Relaxed surfaces of PtSnPd4P (P4/mmm)

Miller indices refer to the conventional cell with roughly a = 4.0 Å, c = 6.9 Å. A slab's termination, or an adsorbate's site, needn't be the most stable one. Unless it was free, the lattice is the bulk crystal's, which may come from another functional.

A (112) slab (4 P, 16 Pd, 4 Pt and 4 Sn atoms), relaxed in RPBE:
28
Lattice="5.678 0 0 0 9.1183 0 0 0 21.4018" pbc="T T F"
Pd 1.43 3.022 7.212
Pd 4.248 3.022 7.212
Sn 2.839 5.538 7.316
P 2.839 1.024 7.414
Pt 0 5.556 7.421
Pd 1.438 8.134 7.622
Pd 4.24 8.134 7.622
Pd 1.423 1.234 9.37
Pd 4.255 1.234 9.37
Sn 0 3.808 9.524
P 0 8.362 9.541
Pt 2.839 3.789 9.651
Pd 1.437 6.369 9.832
Pd 4.241 6.369 9.832
Pd 1.402 8.61 11.57
Pd 4.276 8.61 11.57
Pt 0 2.073 11.75
Sn 2.839 2.054 11.878
P 2.839 6.618 11.86
Pd 1.416 4.628 12.031
Pd 4.262 4.628 12.031
Pd 1.401 6.846 13.78
Pd 4.277 6.846 13.78
Pt 2.839 0.305 13.981
P 0 4.837 13.988
Sn 0 0.323 14.085
Pd 1.409 2.84 14.19
Pd 4.269 2.84 14.19

A (112) slab with C added as an adsorbate (1 C, 4 P, 16 Pd, 4 Pt and 4 Sn atoms), relaxed in RPBE with the first 14 atoms held:
29
Lattice="5.678 0 0 0 9.1183 0 0 0 21.4018" pbc="T T F"
Pd 1.43 3.022 5.962
Pd 4.248 3.022 5.962
Sn 2.839 5.538 6.066
P 2.839 1.024 6.164
Pt 0 5.556 6.171
Pd 1.438 8.134 6.372
Pd 4.24 8.134 6.372
Pd 1.423 1.234 8.12
Pd 4.255 1.234 8.12
Sn 0 3.808 8.274
P 0 8.362 8.291
Pt 2.839 3.789 8.401
Pd 1.437 6.369 8.582
Pd 4.241 6.369 8.582
Pd 1.423 8.606 10.318
Pd 4.255 8.606 10.318
Sn 2.839 2.008 10.516
Pt 0 2.051 10.583
P 2.839 6.57 10.596
Pd 1.413 4.585 10.826
Pd 4.265 4.585 10.826
Pd 1.419 6.815 12.559
Pd 4.259 6.815 12.559
Sn 0 0.1 12.734
P 0 4.864 12.792
Pt 2.839 0.264 12.981
Pd 1.389 2.765 13.048
Pd 4.289 2.765 13.048
C 2.839 1.891 13.984

A (112) slab with C added as an adsorbate (1 C, 4 P, 16 Pd, 4 Pt and 4 Sn atoms), relaxed in RPBE with the first 14 atoms held:
29
Lattice="5.678 0 0 0 9.1183 0 0 0 21.4018" pbc="T T F"
Pd 1.43 3.022 5.962
Pd 4.248 3.022 5.962
Sn 2.839 5.538 6.066
P 2.839 1.024 6.164
Pt 0 5.556 6.171
Pd 1.438 8.134 6.372
Pd 4.24 8.134 6.372
Pd 1.423 1.234 8.12
Pd 4.255 1.234 8.12
Sn 0 3.808 8.274
P 0 8.362 8.291
Pt 2.839 3.789 8.401
Pd 1.437 6.369 8.582
Pd 4.241 6.369 8.582
Pd 1.477 8.629 10.295
Pd 4.352 8.585 10.322
Pt 0.072 2.083 10.517
Sn 2.898 2.022 10.61
P 2.845 6.631 10.553
Pd 4.306 4.595 10.77
Pd 1.47 4.621 10.857
Pd 4.283 6.747 12.528
Pd 1.471 6.959 12.566
Pt 2.991 0.233 12.738
C 4.921 4.762 12.747
Sn 0.044 0.23 12.824
Pd 4.317 2.81 12.946
Pd 1.507 2.563 13.04
P 0.877 4.801 13.31

A (112) slab with CH3 added as an adsorbate (1 C, 3 H, 4 P, 16 Pd, 4 Pt and 4 Sn atoms), relaxed in RPBE with the first 14 atoms held:
32
Lattice="5.678 0 0 0 9.1183 0 0 0 21.4018" pbc="T T F"
Pd 1.43 3.022 5.962
Pd 4.248 3.022 5.962
Sn 2.839 5.538 6.066
P 2.839 1.024 6.164
Pt 0 5.556 6.171
Pd 1.438 8.134 6.372
Pd 4.24 8.134 6.372
Pd 1.423 1.234 8.12
Pd 4.255 1.234 8.12
Sn 0 3.808 8.274
P 0 8.362 8.291
Pt 2.839 3.789 8.401
Pd 1.437 6.369 8.582
Pd 4.241 6.369 8.582
Pd 1.43 8.621 10.34
Pd 4.248 8.621 10.34
Pt 0 2.059 10.493
Sn 2.839 2 10.641
P 2.839 6.604 10.606
Pd 1.419 4.605 10.766
Pd 4.259 4.605 10.766
Pd 1.399 6.807 12.521
Pd 4.279 6.807 12.521
Sn 0 0.251 12.735
P 0 4.816 12.726
Pd 1.402 2.822 12.917
Pd 4.276 2.822 12.917
Pt 2.839 0.254 12.983
C 2.839 0.561 15.068
H 1.948 1.091 15.424
H 3.73 1.091 15.424
H 2.839 8.654 15.468

A (112) slab with CH3 added as an adsorbate (1 C, 3 H, 4 P, 16 Pd, 4 Pt and 4 Sn atoms), relaxed in RPBE with the first 14 atoms held:
32
Lattice="5.678 0 0 0 9.1183 0 0 0 21.4018" pbc="T T F"
Pd 1.43 3.022 5.962
Pd 4.248 3.022 5.962
Sn 2.839 5.538 6.066
P 2.839 1.024 6.164
Pt 0 5.556 6.171
Pd 1.438 8.134 6.372
Pd 4.24 8.134 6.372
Pd 1.423 1.234 8.12
Pd 4.255 1.234 8.12
Sn 0 3.808 8.274
P 0 8.362 8.291
Pt 2.839 3.789 8.401
Pd 1.437 6.369 8.582
Pd 4.241 6.369 8.582
Pd 1.408 8.607 10.306
Pd 4.272 8.609 10.309
Pt 0.041 2.075 10.534
Sn 2.85 2.054 10.619
P 2.831 6.602 10.598
Pd 1.428 4.588 10.808
Pd 4.278 4.629 10.773
Pd 1.383 6.84 12.509
Pd 4.259 6.836 12.523
Pt 2.826 0.292 12.711
P 0.001 4.823 12.742
Sn 5.666 0.282 12.778
Pd 4.241 2.83 12.914
Pd 1.386 2.788 13.106
C 1.94 2.883 15.148
H 2.433 3.848 15.314
H 2.568 2.053 15.483
H 0.965 2.853 15.654
